Relaxed structures from a DFT study of MoO2Cl2 adsorbed on TiN(111), with a full layer of NH in the places of the next N

They can include metastable forms and reference structures, such as a clean host or a free molecule. Learned potentials proposed many of the starting structures, and made any amorphous part.

A slab (Cl2H12MoN48O14Ti48), relaxed in r2SCAN+rVV10 with the first 48 atoms held:
125
Lattice="10.3475 0 0 -5.1737 8.9612 0 0 0 31" pbc="T T F"
O 1.725 0 5
O 6.898 0 5
O -0.862 1.494 5
O 4.311 1.494 5
O 1.725 2.987 5
O 6.898 2.987 5
O -0.862 4.481 5
O 4.311 4.481 5
O -3.449 5.974 5
O 1.725 5.974 5
O -0.862 7.468 5
O 4.311 7.468 5
Ti 3.449 0 5.95
Ti 8.623 0 5.95
Ti 0.862 1.494 5.95
Ti 6.036 1.494 5.95
Ti -1.725 2.987 5.95
Ti 3.449 2.987 5.95
Ti 0.862 4.481 5.95
Ti 6.036 4.481 5.95
Ti -1.725 5.974 5.95
Ti 3.449 5.974 5.95
Ti -4.311 7.468 5.95
Ti 0.862 7.468 5.95
N 0 0 7.17
N 5.174 0 7.17
N 2.587 1.494 7.17
N 7.761 1.494 7.17
N 0 2.987 7.17
N 5.174 2.987 7.17
N -2.587 4.481 7.17
N 2.587 4.481 7.17
N 0 5.974 7.17
N 5.174 5.974 7.17
N -2.587 7.468 7.17
N 2.587 7.468 7.17
Ti 1.725 0 8.389
Ti 6.898 0 8.389
Ti -0.862 1.494 8.389
Ti 4.311 1.494 8.389
Ti 1.725 2.987 8.389
Ti 6.898 2.987 8.389
Ti -0.862 4.481 8.389
Ti 4.311 4.481 8.389
Ti -3.449 5.974 8.389
Ti 1.725 5.974 8.389
Ti -0.862 7.468 8.389
Ti 4.311 7.468 8.389
N 3.45 0.001 9.611
N 8.624 0.001 9.61
N 0.862 1.494 9.611
N 6.037 1.493 9.611
N -1.725 2.987 9.611
N 3.449 2.987 9.609
N 0.861 4.481 9.61
N 6.037 4.481 9.609
N -1.725 5.975 9.611
N 3.45 5.975 9.608
N -4.31 7.469 9.61
N 0.862 7.468 9.61
Ti 0.001 0.003 10.834
Ti 2.587 1.493 10.832
Ti 7.762 1.492 10.835
Ti -0.001 2.99 10.833
Ti 5.176 2.989 10.828
Ti -2.587 4.481 10.834
Ti 2.586 4.481 10.825
Ti -0.001 5.975 10.832
Ti 5.176 5.976 10.827
Ti -2.585 7.472 10.834
Ti 2.587 7.471 10.83
Ti 0.002 8.959 10.833
N 4.311 1.492 12.046
N 1.724 2.987 12.047
N 4.313 4.481 12.043
N -3.448 5.974 12.049
N 1.723 5.976 12.044
N 4.312 7.471 12.046
N 1.726 0.002 12.054
N -0.862 1.493 12.055
N 6.899 2.988 12.05
N -0.863 4.481 12.052
N -0.862 7.469 12.055
N 1.726 8.96 12.054
Ti 3.449 0.007 13.3
Ti 8.623 0 13.301
Ti 0.868 1.494 13.298
Ti 6.037 1.502 13.285
Ti -1.721 2.992 13.295
Ti 3.448 2.996 13.28
Ti 0.868 4.485 13.287
Ti 6.036 4.483 13.296
Ti -1.719 5.976 13.294
Ti 3.452 5.978 13.272
Ti -4.308 7.468 13.284
Ti 0.869 7.476 13.297
N 5.174 2.989 14.341
N -2.585 4.482 14.349
N 2.585 4.481 14.332
N 5.172 5.975 14.341
N 5.173 0.006 14.355
N 2.591 1.498 14.353
N 7.761 1.496 14.353
N 0.003 2.988 14.353
N 0.006 5.974 14.354
N -2.587 7.465 14.354
N 2.59 7.464 14.353
N 5.174 8.957 14.355
H 2.599 4.54 15.348
H 5.17 0.013 15.371
H 7.737 1.49 15.368
H 2.65 1.581 15.366
H 5.09 2.935 15.354
H 0.012 2.993 15.368
H 7.687 4.483 15.363
H 0.018 5.962 15.369
H 5.145 5.999 15.356
H 2.629 7.349 15.364
H -2.608 7.449 15.369
H 5.176 8.935 15.37
O 3.304 5.758 17.115
O 3.79 2.973 17.164
Cl 6.434 4.884 17.642
Mo 4.178 4.487 17.846
Cl 3.856 4.471 20.094

A slab (Cl2H12MoN48O14Ti48), relaxed in r2SCAN+rVV10 with the first 48 atoms held:
125
Lattice="10.3475 0 0 -5.1737 8.9612 0 0 0 31" pbc="T T F"
O 1.725 0 5
O 6.898 0 5
O -0.862 1.494 5
O 4.311 1.494 5
O 1.725 2.987 5
O 6.898 2.987 5
O -0.862 4.481 5
O 4.311 4.481 5
O -3.449 5.974 5
O 1.725 5.974 5
O -0.862 7.468 5
O 4.311 7.468 5
Ti 3.449 0 5.95
Ti 8.623 0 5.95
Ti 0.862 1.494 5.95
Ti 6.036 1.494 5.95
Ti -1.725 2.987 5.95
Ti 3.449 2.987 5.95
Ti 0.862 4.481 5.95
Ti 6.036 4.481 5.95
Ti -1.725 5.974 5.95
Ti 3.449 5.974 5.95
Ti -4.311 7.468 5.95
Ti 0.862 7.468 5.95
N 0 0 7.17
N 5.174 0 7.17
N 2.587 1.494 7.17
N 7.761 1.494 7.17
N 0 2.987 7.17
N 5.174 2.987 7.17
N -2.587 4.481 7.17
N 2.587 4.481 7.17
N 0 5.974 7.17
N 5.174 5.974 7.17
N -2.587 7.468 7.17
N 2.587 7.468 7.17
Ti 1.725 0 8.389
Ti 6.898 0 8.389
Ti -0.862 1.494 8.389
Ti 4.311 1.494 8.389
Ti 1.725 2.987 8.389
Ti 6.898 2.987 8.389
Ti -0.862 4.481 8.389
Ti 4.311 4.481 8.389
Ti -3.449 5.974 8.389
Ti 1.725 5.974 8.389
Ti -0.862 7.468 8.389
Ti 4.311 7.468 8.389
N 3.45 0.002 9.608
N 8.623 0.001 9.611
N 0.863 1.495 9.61
N 6.037 1.495 9.611
N -1.724 2.986 9.611
N 3.449 2.989 9.611
N 0.862 4.48 9.611
N 6.036 4.48 9.61
N -1.724 5.973 9.608
N 3.448 5.974 9.611
N -4.311 7.468 9.608
N 0.863 7.468 9.61
Ti 0.001 0.001 10.828
Ti 5.176 0.002 10.83
Ti 2.588 1.497 10.832
Ti 7.762 1.494 10.835
Ti 0.001 2.987 10.836
Ti 5.174 2.99 10.834
Ti -2.585 4.481 10.831
Ti 2.587 4.482 10.834
Ti 0.002 5.976 10.83
Ti 5.174 5.976 10.828
Ti -2.587 7.47 10.822
Ti 2.583 7.469 10.832
N 1.723 0.002 12.045
N 4.313 1.496 12.049
N -0.861 4.479 12.05
N 6.897 5.975 12.043
N -0.858 7.468 12.043
N 4.311 7.469 12.044
N 6.898 0 12.054
N -0.862 1.495 12.054
N 1.724 2.987 12.055
N 6.899 2.988 12.054
N 4.312 4.481 12.052
N 1.724 5.976 12.053
Ti 3.453 0.004 13.271
Ti 8.631 0.005 13.29
Ti 0.861 1.496 13.301
Ti 6.035 1.494 13.294
Ti -1.73 2.999 13.303
Ti 3.445 2.987 13.297
Ti 0.862 4.488 13.292
Ti 6.035 4.487 13.299
Ti -1.722 5.977 13.274
Ti 3.457 5.977 13.287
Ti -4.302 7.471 13.282
Ti 0.87 7.472 13.301
N 2.587 1.491 14.348
N -2.587 4.483 14.346
N 5.176 5.974 14.343
N -2.585 7.467 14.33
N 7.76 1.494 14.353
N -0.002 2.991 14.355
N 5.171 2.985 14.354
N 2.587 4.482 14.352
N -0.005 5.978 14.354
N 2.595 7.468 14.355
N -5.172 8.959 14.351
N -0.004 8.959 14.353
H -2.494 7.484 15.341
H 2.593 1.413 15.362
H 7.761 1.482 15.368
H -0.013 2.98 15.37
H 5.178 2.996 15.369
H 2.591 4.486 15.367
H -2.61 4.592 15.36
H -0.057 5.965 15.368
H 5.168 6.081 15.356
H 2.635 7.459 15.37
H -0.058 8.946 15.367
H 5.173 8.85 15.363
O 5.329 7.351 17.107
O -2.748 5.656 17.205
Cl -2.125 8.866 17.597
Mo -3.51 7.04 17.845
Cl -3.727 6.886 20.101

A slab (Cl2H12MoN48O14Ti48), relaxed in r2SCAN+rVV10 with the first 48 atoms held:
125
Lattice="10.3475 0 0 -5.1737 8.9612 0 0 0 31" pbc="T T F"
O 1.725 0 5
O 6.898 0 5
O -0.862 1.494 5
O 4.311 1.494 5
O 1.725 2.987 5
O 6.898 2.987 5
O -0.862 4.481 5
O 4.311 4.481 5
O -3.449 5.974 5
O 1.725 5.974 5
O -0.862 7.468 5
O 4.311 7.468 5
Ti 3.449 0 5.95
Ti 8.623 0 5.95
Ti 0.862 1.494 5.95
Ti 6.036 1.494 5.95
Ti -1.725 2.987 5.95
Ti 3.449 2.987 5.95
Ti 0.862 4.481 5.95
Ti 6.036 4.481 5.95
Ti -1.725 5.974 5.95
Ti 3.449 5.974 5.95
Ti -4.311 7.468 5.95
Ti 0.862 7.468 5.95
N 0 0 7.17
N 5.174 0 7.17
N 2.587 1.494 7.17
N 7.761 1.494 7.17
N 0 2.987 7.17
N 5.174 2.987 7.17
N -2.587 4.481 7.17
N 2.587 4.481 7.17
N 0 5.974 7.17
N 5.174 5.974 7.17
N -2.587 7.468 7.17
N 2.587 7.468 7.17
Ti 1.725 0 8.389
Ti 6.898 0 8.389
Ti -0.862 1.494 8.389
Ti 4.311 1.494 8.389
Ti 1.725 2.987 8.389
Ti 6.898 2.987 8.389
Ti -0.862 4.481 8.389
Ti 4.311 4.481 8.389
Ti -3.449 5.974 8.389
Ti 1.725 5.974 8.389
Ti -0.862 7.468 8.389
Ti 4.311 7.468 8.389
N 3.45 0.001 9.61
N 8.622 0.001 9.609
N 0.863 1.495 9.609
N 6.035 1.494 9.61
N -1.724 2.987 9.61
N 3.45 2.989 9.61
N 0.863 4.481 9.612
N 6.036 4.48 9.611
N -1.724 5.974 9.61
N 3.449 5.974 9.61
N -4.311 7.468 9.608
N 0.862 7.468 9.61
Ti 0.002 0 10.825
Ti 5.176 0.001 10.832
Ti 2.587 1.498 10.832
Ti 7.759 1.497 10.831
Ti 0 2.988 10.833
Ti 5.173 2.987 10.834
Ti -2.583 4.48 10.834
Ti 2.59 4.482 10.835
Ti 0.002 5.977 10.835
Ti 5.175 5.977 10.829
Ti -2.588 7.467 10.827
Ti 2.583 7.467 10.831
N 1.722 0 12.044
N 6.897 0 12.05
N -0.861 1.497 12.046
N -3.45 5.977 12.048
N -0.859 7.468 12.048
N 4.313 7.466 12.043
N 4.312 1.496 12.051
N 1.726 2.987 12.054
N 6.899 2.987 12.052
N -0.862 4.481 12.053
N 4.31 4.48 12.052
N 1.725 5.976 12.055
Ti 3.456 0.004 13.273
Ti 8.627 0.007 13.268
Ti 0.865 1.494 13.293
Ti 6.04 1.499 13.293
Ti -1.726 2.995 13.299
Ti 3.448 2.984 13.307
Ti 0.863 4.484 13.289
Ti 6.035 4.487 13.283
Ti -1.722 5.981 13.29
Ti 3.452 5.979 13.291
Ti -4.307 7.474 13.297
Ti 0.873 7.474 13.304
N 0.002 0.005 14.334
N 2.588 1.49 14.35
N -2.588 4.483 14.348
N 5.172 5.979 14.349
N -2.583 7.468 14.341
N 5.173 0 14.353
N 7.764 1.492 14.351
N -0.001 2.986 14.353
N 5.175 2.99 14.355
N 2.588 4.482 14.355
N -0.001 5.976 14.355
N 2.594 7.473 14.352
H 5.063 8.918 15.345
H 2.541 1.362 15.359
H 7.778 1.448 15.365
H 0.004 2.958 15.368
H 5.178 2.993 15.371
H 2.588 4.481 15.37
H 7.72 4.53 15.362
H -0.018 5.971 15.37
H 5.179 5.956 15.365
H -2.562 7.536 15.355
H 2.677 7.499 15.365
H -0.042 8.96 15.368
O -3.094 8.891 17.139
O 4.541 8.067 17.169
Cl 6.752 5.684 17.622
Mo -4.256 7.873 17.859
Cl -4.322 8.179 20.108

A slab (Cl2H12MoN48O14Ti48), relaxed in r2SCAN+rVV10 with the first 48 atoms held:
125
Lattice="10.3475 0 0 -5.1737 8.9612 0 0 0 31" pbc="T T F"
O 1.725 0 5
O 6.898 0 5
O -0.862 1.494 5
O 4.311 1.494 5
O 1.725 2.987 5
O 6.898 2.987 5
O -0.862 4.481 5
O 4.311 4.481 5
O -3.449 5.974 5
O 1.725 5.974 5
O -0.862 7.468 5
O 4.311 7.468 5
Ti 3.449 0 5.95
Ti 8.623 0 5.95
Ti 0.862 1.494 5.95
Ti 6.036 1.494 5.95
Ti -1.725 2.987 5.95
Ti 3.449 2.987 5.95
Ti 0.862 4.481 5.95
Ti 6.036 4.481 5.95
Ti -1.725 5.974 5.95
Ti 3.449 5.974 5.95
Ti -4.311 7.468 5.95
Ti 0.862 7.468 5.95
N 0 0 7.17
N 5.174 0 7.17
N 2.587 1.494 7.17
N 7.761 1.494 7.17
N 0 2.987 7.17
N 5.174 2.987 7.17
N -2.587 4.481 7.17
N 2.587 4.481 7.17
N 0 5.974 7.17
N 5.174 5.974 7.17
N -2.587 7.468 7.17
N 2.587 7.468 7.17
Ti 1.725 0 8.389
Ti 6.898 0 8.389
Ti -0.862 1.494 8.389
Ti 4.311 1.494 8.389
Ti 1.725 2.987 8.389
Ti 6.898 2.987 8.389
Ti -0.862 4.481 8.389
Ti 4.311 4.481 8.389
Ti -3.449 5.974 8.389
Ti 1.725 5.974 8.389
Ti -0.862 7.468 8.389
Ti 4.311 7.468 8.389
N 3.45 0.001 9.61
N 8.623 0 9.61
N 0.863 1.493 9.61
N 6.036 1.494 9.611
N -1.724 2.987 9.608
N 3.449 2.988 9.611
N 0.863 4.482 9.609
N 6.035 4.481 9.61
N -1.724 5.975 9.609
N 3.449 5.975 9.612
N -4.311 7.467 9.61
N 0.863 7.469 9.61
Ti 5.174 0 10.834
Ti 2.59 1.494 10.833
Ti 7.763 1.496 10.829
Ti 0 2.988 10.825
Ti 5.172 2.99 10.834
Ti -2.587 4.48 10.826
Ti 2.587 4.481 10.833
Ti 0.004 5.978 10.829
Ti 5.175 5.976 10.834
Ti -2.587 7.47 10.832
Ti 2.586 7.47 10.835
Ti -5.173 8.959 10.832
N -0.863 1.495 12.046
N 1.726 2.989 12.047
N 6.9 2.989 12.048
N -0.861 4.479 12.041
N -3.451 5.975 12.048
N 1.726 0 12.052
N 4.311 1.494 12.053
N 4.312 4.481 12.054
N 1.724 5.976 12.053
N -0.86 7.47 12.05
N 4.312 7.468 12.053
N 1.724 8.96 12.051
Ti 3.45 0.007 13.295
Ti 8.625 0.004 13.291
Ti 0.864 1.501 13.279
Ti 6.04 1.495 13.283
Ti -1.722 2.991 13.293
Ti 3.457 2.991 13.3
Ti 0.863 4.487 13.286
Ti 6.045 4.485 13.296
Ti -1.724 5.981 13.271
Ti 3.454 5.978 13.29
Ti -4.31 7.478 13.299
Ti 0.859 7.464 13.306
N 0 0.004 14.348
N 7.764 1.492 14.345
N 0 2.993 14.339
N 5.176 2.987 14.349
N -2.586 4.482 14.34
N -0.005 5.971 14.349
N 5.175 0.002 14.356
N 2.584 1.497 14.354
N 2.586 4.48 14.353
N 5.176 5.975 14.355
N -2.586 7.467 14.351
N 2.588 7.469 14.355
H 5.18 0.007 15.371
H -0.022 0.058 15.363
H 2.546 1.491 15.369
H 7.727 1.503 15.361
H 0.015 2.973 15.354
H 5.233 2.976 15.364
H -2.484 4.516 15.352
H 2.558 4.473 15.368
H -0.098 5.871 15.359
H 5.183 5.958 15.37
H -2.566 7.425 15.366
H 2.582 7.471 15.37
O -1.121 4.706 17.073
Cl -0.091 1.617 17.582
Cl 6.797 2.533 17.574
Mo -1.475 3.386 18.104
O -1.374 3.778 19.739

A slab (Cl2H12MoN48O14Ti48, net moment 0.7 μB), relaxed in r2SCAN+rVV10 with the first 48 atoms held:
125
Lattice="10.3475 0 0 -5.1737 8.9612 0 0 0 31" pbc="T T F"
O 1.725 0 5
O 6.898 0 5
O -0.862 1.494 5
O 4.311 1.494 5
O 1.725 2.987 5
O 6.898 2.987 5
O -0.862 4.481 5
O 4.311 4.481 5
O -3.449 5.974 5
O 1.725 5.974 5
O -0.862 7.468 5
O 4.311 7.468 5
Ti 3.449 0 5.95
Ti 8.623 0 5.95
Ti 0.862 1.494 5.95
Ti 6.036 1.494 5.95
Ti -1.725 2.987 5.95
Ti 3.449 2.987 5.95
Ti 0.862 4.481 5.95
Ti 6.036 4.481 5.95
Ti -1.725 5.974 5.95
Ti 3.449 5.974 5.95
Ti -4.311 7.468 5.95
Ti 0.862 7.468 5.95
N 0 0 7.17
N 5.174 0 7.17
N 2.587 1.494 7.17
N 7.761 1.494 7.17
N 0 2.987 7.17
N 5.174 2.987 7.17
N -2.587 4.481 7.17
N 2.587 4.481 7.17
N 0 5.974 7.17
N 5.174 5.974 7.17
N -2.587 7.468 7.17
N 2.587 7.468 7.17
Ti 1.725 0 8.389
Ti 6.898 0 8.389
Ti -0.862 1.494 8.389
Ti 4.311 1.494 8.389
Ti 1.725 2.987 8.389
Ti 6.898 2.987 8.389
Ti -0.862 4.481 8.389
Ti 4.311 4.481 8.389
Ti -3.449 5.974 8.389
Ti 1.725 5.974 8.389
Ti -0.862 7.468 8.389
Ti 4.311 7.468 8.389
N 3.45 0.001 9.611
N 8.624 0.001 9.61
N 0.862 1.494 9.611
N 6.037 1.493 9.611
N -1.725 2.987 9.611
N 3.449 2.987 9.608
N 0.86 4.481 9.609
N 6.037 4.481 9.608
N -1.725 5.975 9.611
N 3.45 5.976 9.608
N -4.31 7.47 9.61
N 0.862 7.468 9.61
Ti 0.002 0.003 10.834
Ti 2.587 1.494 10.831
Ti 7.762 1.492 10.835
Ti -0.001 2.99 10.834
Ti 5.176 2.989 10.826
Ti -2.587 4.482 10.833
Ti 2.586 4.481 10.823
Ti -0.002 5.976 10.831
Ti 5.176 5.976 10.825
Ti -2.585 7.473 10.833
Ti 2.587 7.471 10.829
Ti 0.002 8.959 10.832
N 4.311 1.492 12.045
N 1.724 2.987 12.048
N 6.899 2.988 12.049
N 4.313 4.481 12.041
N -3.448 5.974 12.048
N 1.722 5.977 12.042
N 4.312 7.471 12.046
N 1.726 0.002 12.055
N -0.862 1.493 12.056
N -0.863 4.482 12.053
N -0.862 7.469 12.055
N 1.725 8.96 12.055
Ti 3.448 0.006 13.302
Ti 8.623 0.001 13.304
Ti 0.868 1.494 13.301
Ti 6.036 1.503 13.285
Ti -1.721 2.992 13.298
Ti 3.447 2.999 13.283
Ti 0.869 4.486 13.288
Ti 6.035 4.482 13.295
Ti -1.719 5.975 13.296
Ti 3.453 5.979 13.27
Ti -4.307 7.467 13.285
Ti 0.869 7.477 13.299
N 5.175 2.989 14.337
N -2.586 4.482 14.348
N 2.585 4.481 14.327
N 5.171 5.975 14.338
N 5.172 0.008 14.355
N 2.591 1.498 14.354
N 7.76 1.496 14.353
N 0.003 2.989 14.352
N 0.007 5.974 14.354
N -2.588 7.464 14.354
N 2.589 7.462 14.353
N 5.174 8.957 14.355
H 5.076 2.927 15.349
H 2.603 4.588 15.341
H 5.167 0.021 15.371
H 7.73 1.492 15.368
H 2.668 1.591 15.365
H 0.015 2.998 15.368
H 7.67 4.488 15.362
H 0.022 5.961 15.37
H 5.161 5.983 15.354
H 2.627 7.336 15.363
H -2.61 7.444 15.369
H 5.179 8.931 15.37
O 3.887 2.862 17.125
O 3.191 5.641 17.068
Cl 6.387 4.984 17.581
Mo 4.151 4.417 17.79
Cl 3.92 4.407 20.057

A slab (Cl2H12MoN48O14Ti48, net moment 0.6 μB), relaxed in rev-vdW-DF2 with the first 48 atoms held:
125
Lattice="10.362 0 0 -5.181 8.9737 0 0 0 31.0434" pbc="T T F"
O 1.727 0 5.007
O 6.908 0 5.007
O -0.863 1.496 5.007
O 4.317 1.496 5.007
O 1.727 2.991 5.007
O 6.908 2.991 5.007
O -0.863 4.487 5.007
O 4.317 4.487 5.007
O -3.454 5.982 5.007
O 1.727 5.982 5.007
O -0.863 7.479 5.007
O 4.317 7.479 5.007
Ti 3.454 0 5.958
Ti 8.635 0 5.958
Ti 0.863 1.496 5.958
Ti 6.045 1.496 5.958
Ti -1.727 2.991 5.958
Ti 3.454 2.991 5.958
Ti 0.863 4.487 5.958
Ti 6.045 4.487 5.958
Ti -1.727 5.982 5.958
Ti 3.454 5.982 5.958
Ti -4.317 7.479 5.958
Ti 0.863 7.479 5.958
N 0 0 7.18
N 5.181 0 7.18
N 2.591 1.496 7.18
N 7.772 1.496 7.18
N 0 2.991 7.18
N 5.181 2.991 7.18
N -2.591 4.487 7.18
N 2.591 4.487 7.18
N 0 5.982 7.18
N 5.181 5.982 7.18
N -2.591 7.479 7.18
N 2.591 7.479 7.18
Ti 1.727 0 8.401
Ti 6.908 0 8.401
Ti -0.863 1.496 8.401
Ti 4.317 1.496 8.401
Ti 1.727 2.991 8.401
Ti 6.908 2.991 8.401
Ti -0.863 4.487 8.401
Ti 4.317 4.487 8.401
Ti -3.454 5.982 8.401
Ti 1.727 5.982 8.401
Ti -0.863 7.479 8.401
Ti 4.317 7.479 8.401
N 3.454 0.001 9.623
N 8.636 0.001 9.623
N 0.864 1.497 9.625
N 6.045 1.495 9.623
N -1.726 2.992 9.624
N 3.454 2.992 9.623
N 0.863 4.487 9.623
N 6.045 4.488 9.621
N -1.726 5.984 9.624
N 3.454 5.983 9.622
N -4.316 7.48 9.623
N 0.864 7.478 9.623
Ti 0 0.002 10.849
Ti 2.592 1.497 10.849
Ti 7.777 1.495 10.848
Ti 5.183 2.994 10.842
Ti -2.591 4.488 10.846
Ti 2.588 4.486 10.846
Ti 0.002 5.984 10.85
Ti 5.184 5.984 10.842
Ti -2.59 7.483 10.848
Ti 2.59 7.482 10.845
Ti 0 8.972 10.847
Ti -0.001 2.995 10.852
N 1.728 0.001 12.069
N 6.91 0 12.066
N -0.864 1.497 12.071
N 4.316 1.496 12.063
N 1.728 2.993 12.07
N 6.91 2.994 12.062
N -0.861 4.487 12.069
N 4.32 4.485 12.059
N 1.725 5.983 12.065
N 6.907 5.982 12.064
N -0.863 7.48 12.069
N 4.318 7.482 12.062
Ti 8.633 0.006 13.315
Ti 0.866 1.497 13.305
Ti 6.043 1.501 13.286
Ti -1.726 2.996 13.311
Ti 3.458 2.998 13.309
Ti 0.874 4.491 13.32
Ti 6.043 4.491 13.314
Ti -1.723 5.983 13.296
Ti 3.455 5.989 13.279
Ti -4.316 7.479 13.304
Ti 0.867 7.484 13.31
Ti -1.725 8.972 13.314
N 5.182 0.005 14.378
N 2.594 1.496 14.38
N 7.767 1.499 14.378
N 0 2.992 14.381
N 5.177 2.993 14.363
N 2.594 4.491 14.374
N 7.771 4.485 14.375
N 0.001 5.983 14.381
N 5.181 5.987 14.364
N -2.59 7.476 14.375
N 2.594 7.477 14.378
N 5.181 8.971 14.381
H 5.195 0.033 15.402
H 2.607 1.506 15.405
H 7.708 1.519 15.402
H 5.228 2.912 15.388
H -0.004 2.99 15.406
H -2.602 4.526 15.4
H 2.704 4.542 15.395
H -0.014 5.979 15.406
H 5.074 5.982 15.384
H -2.622 7.418 15.398
H 2.613 7.419 15.402
H 5.181 8.949 15.405
O 4.024 5.19 17.207
O 5.716 2.888 17.339
Cl -3.127 5.796 17.677
Mo 5.378 4.452 17.967
Cl 5.124 4.396 20.231

A slab (Cl2H12MoN48O14Ti48, net moment 0.6 μB), relaxed in vdW-DF2 with the first 48 atoms held:
125
Lattice="10.6041 0 0 -5.3021 9.1834 0 0 0 31.7688" pbc="T T F"
O 1.768 0 5.124
O 7.069 0 5.124
O -0.883 1.531 5.124
O 4.418 1.531 5.124
O 1.768 3.061 5.124
O 7.069 3.061 5.124
O -0.883 4.592 5.124
O 4.418 4.592 5.124
O -3.535 6.122 5.124
O 1.768 6.122 5.124
O -0.883 7.653 5.124
O 4.418 7.653 5.124
Ti 3.534 0 6.098
Ti 8.837 0 6.098
Ti 0.883 1.531 6.098
Ti 6.186 1.531 6.098
Ti -1.768 3.061 6.098
Ti 3.534 3.061 6.098
Ti 0.883 4.592 6.098
Ti 6.186 4.592 6.098
Ti -1.768 6.122 6.098
Ti 3.534 6.122 6.098
Ti -4.418 7.653 6.098
Ti 0.883 7.653 6.098
N 0 0 7.348
N 5.302 0 7.348
N 2.651 1.531 7.348
N 7.953 1.531 7.348
N 0 3.061 7.348
N 5.302 3.061 7.348
N -2.651 4.592 7.348
N 2.651 4.592 7.348
N 0 6.122 7.348
N 5.302 6.122 7.348
N -2.651 7.653 7.348
N 2.651 7.653 7.348
Ti 1.768 0 8.597
Ti 7.069 0 8.597
Ti -0.883 1.531 8.597
Ti 4.418 1.531 8.597
Ti 1.768 3.061 8.597
Ti 7.069 3.061 8.597
Ti -0.883 4.592 8.597
Ti 4.418 4.592 8.597
Ti -3.535 6.122 8.597
Ti 1.768 6.122 8.597
Ti -0.883 7.653 8.597
Ti 4.418 7.653 8.597
N 3.536 0.001 9.847
N 8.838 0.001 9.847
N 0.884 1.532 9.848
N 6.187 1.53 9.848
N -1.768 3.061 9.849
N 3.534 3.061 9.846
N 0.882 4.592 9.847
N 6.186 4.592 9.845
N -1.767 6.123 9.848
N 3.535 6.123 9.845
N -4.417 7.655 9.847
N 0.884 7.653 9.847
Ti 0 0.003 11.102
Ti 2.652 1.53 11.1
Ti 7.956 1.529 11.104
Ti 0 3.065 11.103
Ti 5.304 3.064 11.096
Ti -2.651 4.593 11.101
Ti 2.65 4.592 11.094
Ti -0.001 6.124 11.101
Ti 5.305 6.124 11.093
Ti -2.648 7.659 11.1
Ti 2.651 7.658 11.098
Ti 0.001 9.181 11.1
N 1.769 0.002 12.348
N 4.418 1.529 12.34
N 1.767 3.061 12.344
N 7.07 3.062 12.344
N -0.884 4.593 12.348
N 4.42 4.592 12.337
N -3.534 6.122 12.341
N 1.765 6.124 12.339
N -0.883 7.654 12.349
N 4.418 7.656 12.34
N 1.768 9.182 12.348
N -0.883 1.531 12.351
Ti 3.535 0.004 13.63
Ti 8.838 0.001 13.634
Ti 0.887 1.532 13.628
Ti 6.184 1.538 13.613
Ti -1.766 3.065 13.628
Ti 3.531 3.071 13.617
Ti 0.889 4.597 13.623
Ti 6.184 4.591 13.628
Ti -1.762 6.123 13.623
Ti 3.539 6.127 13.601
Ti -4.413 7.653 13.61
Ti 0.89 7.661 13.629
N 5.301 0.006 14.694
N 2.655 1.534 14.693
N 7.951 1.532 14.693
N 0.001 3.063 14.694
N 5.302 3.061 14.675
N 2.65 4.593 14.672
N 7.951 4.593 14.691
N 0.005 6.122 14.694
N 5.301 6.124 14.672
N -2.653 7.65 14.692
N 2.654 7.648 14.693
N 5.303 9.179 14.694
H 5.3 0.022 15.714
H 7.925 1.53 15.712
H 2.702 1.575 15.713
H 5.236 3.006 15.693
H 0.008 3.07 15.713
H 7.9 4.612 15.711
H 2.673 4.677 15.691
H 0.014 6.117 15.714
H 5.306 6.153 15.691
H -2.675 7.628 15.712
H 2.679 7.56 15.71
H 5.312 9.157 15.713
O 3.315 5.685 17.561
O 4.438 3.013 17.682
Cl 6.636 5.53 18.049
Mo 4.469 4.628 18.331
Cl 4.211 4.623 20.641
